Relaxed point defects in FeAl3Si2 (Pbcn)

Each is one defect in a periodic cell, named by the atoms that it adds and removes. Nearby atoms may have rearranged, and its site needn't be the most stable one. Unless it was free, the lattice is the bulk crystal's, which may come from another functional.

One interstitial S atom (Al36Fe12SSi24), relaxed in r2SCAN with the lattice free:
73
Lattice="-12.1268 6.1057 0.0251 -6.1087 12.1207 0.0381 6.115 -12.1473 -9.5534" pbc="T T T"
Al -6.015 -6.019 -9.516
Al -3.037 -3.079 -9.497
Al -5.375 -3.647 -8.318
Al 2.2 -6.925 -8.215
Al 0.853 -3.864 -8.246
Al -3.901 -0.808 -8.203
Al -5.201 2.195 -8.185
Si -7.002 3.985 -8.166
Al -9.943 5.184 -8.205
Si -1.999 -5.059 -8.072
Si -1.01 -1.977 -8.052
Si -7.11 -1.9 -8.056
Si -8.093 1.03 -8.079
Si -2.073 1.043 -8.046
Fe 0.023 -6.01 -7.185
Fe -9.11 3.089 -7.17
Fe -3.046 -2.944 -7.141
Fe -6.068 0.076 -7.14
Fe -3.066 3.084 -7.124
Fe -12.13 6.176 -7.117
Si -10.174 7.216 -6.623
Si 2.091 -5.085 -6.308
Si 0.932 -2.032 -6.28
Si -5.081 -1.978 -6.2
Si -4.034 1.042 -6.211
Si -5.099 4.041 -6.187
Al -0.858 -3.842 -6.117
Al -8.228 -0.787 -6.05
Al -2.218 -0.782 -6.079
Al -6.948 2.183 -6.078
Al -7.88 4.874 -6.078
Al -13.011 8.31 -6.03
S -9.259 6.256 -4.859
Al -6.04 0.016 -4.77
Al -9.209 2.945 -4.787
Al -3.036 3.003 -4.756
Al -5.973 6.14 -4.756
Al -2.968 -2.995 -4.733
Al -0.063 -0.056 -4.74
Al 0.846 -2.2 -3.402
Al -3.921 0.85 -3.425
Al -5.154 3.869 -3.431
Si -7.667 4.583 -3.394
Al -3.898 6.842 -3.373
Al -11.317 9.942 -3.417
Si -2.104 -0.985 -3.26
Si -7.071 2.023 -3.339
Si -1.023 2.015 -3.307
Si -14.206 11.134 -3.304
Si -7.066 8.095 -3.206
Al -10.165 7.043 -2.997
Fe -9.107 3.018 -2.388
Fe -3.067 2.996 -2.374
Fe -6.103 6.011 -2.367
Fe -12.186 12.118 -2.358
Fe -0.076 -0.032 -2.342
Fe -9.159 9.077 -2.3
Si -5.096 2.026 -1.452
Si -5.13 8.063 -1.453
Si -4.024 5.038 -1.43
Si -10.088 5.063 -1.406
Si -10.154 11.125 -1.431
Al -2.196 0.855 -1.304
Al -8.225 6.854 -1.259
Si -11.327 8.26 -1.293
Al -7.001 9.946 -1.253
Al -13.098 10.034 -1.3
Al -14.315 12.977 -1.281
Al -6.861 3.804 -1.212
Al -3.067 3.03 0.009
Al -6.038 6.048 0.003
Al -12.155 12.17 0.03
Al -15.199 15.154 0.016
